Relaxed structures from a DFT study of these cases:
- the Mo-N pair (Mo on Al's site and interstitial N) in Al (Fm-3m); 108-site supercell
- Mo on Al's site in Al (Fm-3m); 108-site supercell
- interstitial N in Al (Fm-3m); 108-site supercell

They can include metastable forms, forms that only their symmetry keeps from distorting, and reference structures, such as a clean host or a free molecule. Many lattices were held, and may come from another functional. Learned potentials proposed many of the starting structures, and made any amorphous part.

A supercell with Mo in place of Al and interstitial N (107 Al, 1 Mo and 1 N atoms), relaxed in r2SCAN with forces of up to 0.15 eV/Å left:
109
Lattice="0 0 11.9621 11.9621 0 0 0 11.9621 0" pbc="T T T"
Al 0.019 0 0.002
Al 3.939 0.012 0.042
Al 1.983 2 0.007
Al 6.017 1.979 0.02
Al 9.931 1.958 0.004
Al 3.986 3.991 0.006
Al 7.981 4.02 0.006
Al 1.99 5.978 0.004
Al 5.977 5.979 0.004
Al 7.98 7.943 0.005
Al 3.986 7.963 0.018
Al 11.957 7.975 0.003
Al 1.97 9.963 0.02
Al 6.028 9.994 0.039
Al 9.932 10.01 0.004
Al 1.985 0.001 2
Al 6.021 0.007 1.969
Al 9.929 0.003 1.954
Al 4.002 1.982 1.984
Al 7.978 1.958 1.956
Al 11.946 1.974 1.977
Al 1.994 3.983 1.999
Al 6.001 3.976 1.983
Al 9.951 3.968 1.976
Al 3.986 5.978 2.003
Al 7.972 5.983 1.994
Al 11.959 5.982 1.997
Al 1.988 7.972 2.002
Al 5.998 7.99 1.979
Al 9.951 7.996 1.976
Al 3.997 9.98 1.991
Al 7.979 10.01 1.957
Al 11.94 9.986 1.981
Al 3.984 0.005 3.976
Al 7.977 0 4.006
Al 11.959 0.002 3.985
Al 1.991 2.001 3.983
Al 5.998 1.98 3.967
Al 9.952 1.974 3.972
Al 3.998 3.971 3.974
Al 7.973 3.982 3.987
Al 11.951 3.975 3.976
Al 1.999 5.983 3.99
Al 5.977 5.978 3.982
Al 9.972 5.982 3.985
Al 4.004 7.987 3.973
Al 7.978 7.975 3.982
Al 11.951 7.991 3.976
Al 1.99 9.966 3.983
Al 6.003 9.982 3.959
Al 9.956 9.986 3.966
Al 5.988 0.005 5.945
Al 3.983 9.955 5.949
Al 1.98 0.001 5.968
Al 9.975 0.001 5.973
Al 3.991 2.003 5.974
Al 7.982 2 5.971
Al 11.958 2.001 5.978
Al 1.994 3.983 5.981
Al 5.976 3.985 5.976
Al 9.974 3.983 5.981
Al 0.002 5.983 5.986
Al 3.992 5.976 5.978
Al 7.979 5.978 5.977
Al 1.99 7.976 5.977
Al 5.979 7.962 5.966
Al 9.977 7.972 5.976
Al 7.995 9.963 5.957
Al 11.957 9.966 5.977
Al 3.935 0.046 7.923
Al 8.017 0.012 7.927
Al 6.072 9.911 7.907
Al 11.95 0.005 7.971
Al 1.987 2.003 7.979
Al 6.013 2.014 7.981
Al 9.959 1.982 7.99
Al 3.997 3.984 7.985
Al 7.981 3.991 7.974
Al 11.949 3.971 7.986
Al 1.991 5.976 7.98
Al 5.985 5.97 7.971
Al 9.978 5.978 7.974
Al 3.987 7.944 7.974
Al 7.993 7.963 7.973
Al 11.948 7.987 7.992
Al 1.961 9.955 7.97
Al 9.965 9.98 7.984
N 5.021 10.959 9.008
Al 1.958 0.005 9.976
Al 9.944 0.007 10.008
Al 3.993 2.014 10
Al 7.995 1.979 10.004
Al 11.942 1.98 9.985
Al 1.989 3.985 9.964
Al 6.005 3.987 9.992
Al 9.958 3.976 9.988
Al 3.983 5.97 9.972
Al 7.979 5.979 9.964
Al 11.957 5.978 9.964
Al 1.978 7.962 9.967
Al 6.007 7.952 9.995
Al 9.954 7.99 9.986
Al 8.013 9.994 10.015
Al 11.933 9.982 9.99
Al 6.07 0.102 10.058
Al 3.92 9.911 10.059
Mo 7.969 0.005 11.956
Al 0 3.982 11.96
Al 9.969 5.983 11.96

A supercell with Mo in place of Al and interstitial N (107 Al, 1 Mo and 1 N atoms), relaxed in r2SCAN with forces of up to 0.17 eV/Å left:
109
Lattice="0 0 11.9621 11.9621 0 0 0 11.9621 0" pbc="T T T"
Al 0.03 0 0.003
Al 6.001 1.944 0.031
Al 1.995 1.992 0.001
Al 9.929 1.955 0.039
Al 0.002 3.989 0.002
Al 3.99 3.986 0.001
Al 7.974 4.017 0.003
Al 5.976 5.976 0.003
Al 9.967 5.983 0.001
Al 7.97 7.94 0.007
Al -0.001 7.977 0.001
Al 3.987 7.974 0.003
Al 1.988 9.963 0.003
Al 6.002 9.99 0.021
Al 9.919 9.989 0.031
Al 3.953 11.957 0.007
Mo 7.94 11.927 0.081
Al 3.998 1.976 1.981
Al 7.964 1.956 1.973
Al 11.947 1.975 1.974
Al 1.994 3.984 1.992
Al 5.996 3.971 1.979
Al 9.949 3.972 1.974
Al 3.99 5.979 1.996
Al 7.971 5.978 1.996
Al 11.958 5.981 1.992
Al 1.991 7.977 1.996
Al 5.993 7.982 1.982
Al 9.951 7.985 1.981
Al 3.995 9.981 1.982
Al 7.963 9.987 1.983
Al 11.945 9.983 1.979
Al 1.99 11.959 1.996
Al 6 11.95 1.983
Al 9.931 11.951 1.973
Al 0.001 0.001 3.978
Al 2 2.001 3.975
Al 5.992 1.976 3.974
Al 9.958 1.983 3.956
Al 4.006 3.971 3.974
Al 7.975 3.988 3.978
Al 11.952 3.977 3.963
Al 1.994 5.981 3.983
Al 5.98 5.978 3.987
Al 9.975 5.988 3.975
Al 3.998 7.986 3.978
Al 7.971 7.973 3.985
Al 11.946 7.993 3.974
Al 1.991 9.967 3.987
Al 5.988 9.976 3.98
Al 9.951 9.98 3.974
Al 3.986 11.958 3.985
Al 7.965 11.953 4.007
Al 0.026 2.002 5.946
Al 7.965 2.012 5.94
Al 9.977 4.013 5.946
Al 9.987 11.952 5.94
Al 1.997 0.002 5.979
Al 3.992 1.995 5.976
Al 2.004 3.988 5.974
Al 5.976 3.991 5.974
Al 0.001 5.991 5.974
Al 3.995 5.981 5.984
Al 7.976 5.985 5.979
Al 1.993 7.982 5.984
Al 5.975 7.975 5.98
Al 9.97 7.98 5.976
Al 0.003 9.963 5.974
Al 3.988 9.963 5.98
Al 7.973 9.954 5.974
Al 5.967 11.961 5.974
Al 10.077 2.102 7.862
Al 7.913 11.9 7.885
Al 0.032 -0.001 7.964
Al 2.01 2.005 7.969
Al 5.961 1.988 7.982
Al 0.024 4.012 7.977
Al 4.001 3.978 7.989
Al 7.974 4.019 7.964
Al 2.003 5.991 7.975
Al 5.979 5.982 7.98
Al 9.98 5.998 7.969
Al 4 7.988 7.986
Al 7.97 7.97 7.977
Al 11.953 7.989 7.989
Al 9.963 9.948 7.982
Al 1.994 9.967 7.98
Al 5.984 9.972 7.996
Al 3.982 11.958 7.977
N 9.008 1.033 8.886
Al 0.022 1.988 9.987
Al 3.995 1.977 9.993
Al 1.999 3.988 9.963
Al 6.007 3.959 9.985
Al 9.963 4.009 9.987
Al 0 5.986 9.963
Al 3.995 5.98 9.967
Al 7.971 5.99 9.973
Al 1.993 7.983 9.967
Al 5.996 7.987 9.989
Al 9.951 7.983 9.993
Al 4 9.983 9.989
Al 7.96 9.982 10.033
Al 11.934 9.995 9.985
Al 5.994 11.947 10.033
Al 2.003 11.959 9.973
Al 7.937 1.96 10.09
Al 9.934 11.925 10.09
Al 1.992 5.98 11.958

A supercell with Mo in place of Al and interstitial N (107 Al, 1 Mo and 1 N atoms), relaxed in r2SCAN with forces of up to 0.14 eV/Å left:
109
Lattice="0 0 11.9621 11.9621 0 0 0 11.9621 0" pbc="T T T"
Al 3.994 3.979 -0.001
Al 1.99 5.977 0.001
Al 3.975 7.962 0.01
Al 11.954 7.981 -0.001
N 6.853 10.84 1.122
Al 9.953 0.018 1.945
Al 7.993 1.979 1.945
Al 1.989 0.004 1.997
Al 3.979 2.007 1.985
Al 11.958 1.983 1.975
Al 1.985 3.985 1.996
Al 5.996 3.974 1.979
Al 9.958 3.983 1.975
Al 3.983 5.966 1.998
Al 7.979 5.976 1.997
Al 11.96 5.973 1.996
Al 5.962 7.932 2.013
Al 1.979 7.971 1.998
Al 9.981 7.966 1.985
Al 3.945 9.95 2.013
Al 11.949 9.983 1.979
Al 5.912 0.114 2.063
Al 8.089 9.899 2.063
Al 7.979 0.004 4.031
Al 11.954 0.001 3.981
Al 1.99 1.995 3.987
Al 5.99 2.007 3.996
Al 9.96 1.986 3.966
Al 3.993 3.981 3.982
Al 7.976 3.979 3.981
Al 11.95 3.975 3.974
Al 1.989 5.977 3.986
Al 5.977 5.966 3.991
Al 9.969 5.978 3.987
Al 3.974 7.961 4.001
Al 7.965 7.962 4
Al 11.955 7.981 3.982
Al 5.962 9.95 4.03
Al 1.979 9.964 3.991
Al 9.981 9.977 3.996
Al 3.975 11.953 4
Al 1.99 -0.001 5.985
Al 5.978 0.004 5.986
Al 9.976 0.002 5.969
Al 3.987 1.995 5.984
Al 7.977 2.001 5.969
Al 11.958 1.994 5.976
Al 1.995 3.984 5.98
Al 5.979 3.985 5.989
Al 9.969 3.983 5.976
Al 3.989 5.977 5.985
Al 7.974 5.977 5.985
Al 11.958 5.982 5.98
Al 1.989 7.977 5.985
Al 5.977 7.971 5.996
Al 9.969 7.975 5.984
Al 3.983 9.964 5.996
Al 7.979 9.965 5.986
Al 11.96 9.966 5.989
Al 7.981 0.007 7.935
Al 0.002 0.006 7.973
Al 3.994 0.001 7.983
Al 1.998 1.994 7.979
Al 6 1.983 7.979
Al 9.966 1.991 7.965
Al 4.001 3.975 7.987
Al 7.981 3.989 7.973
Al 11.957 3.982 7.98
Al 1.995 5.982 7.979
Al 5.979 5.973 7.977
Al 9.969 5.986 7.979
Al 3.993 7.981 7.982
Al 7.976 7.981 7.983
Al 11.95 7.988 7.987
Al 1.985 9.966 7.977
Al 5.996 9.983 7.988
Al 9.958 9.988 7.979
Al 2.006 0.002 9.961
Al 6.03 0.018 9.984
Al 9.97 0.026 9.967
Al 0.01 1.991 9.971
Al 4.008 1.986 9.976
Al 8.001 1.995 9.967
Al 1.998 3.983 9.968
Al 6 3.983 9.979
Al 9.966 3.997 9.971
Al 3.987 5.978 9.967
Al 7.977 5.993 9.961
Al 11.958 5.986 9.968
Al 1.99 7.975 9.967
Al 5.99 7.966 9.956
Al 9.96 7.996 9.976
Al 3.979 9.977 9.956
Al 7.993 10.017 9.984
Al 11.958 9.988 9.979
Al 5.912 9.899 11.848
Mo 8.075 0.101 11.861
Al 6.03 1.979 11.944
Al 9.97 1.995 11.936
Al 9.953 10.017 11.944
Al 0.04 0.007 11.956
Al 3.944 0.004 11.958
Al 2.006 2.001 11.96
Al 0.002 3.989 11.956
Al 7.981 4.027 11.956
Al 5.978 5.976 11.958
Al 9.976 5.993 11.96
Al 7.979 7.931 11.958
Al 1.989 9.965 11.958
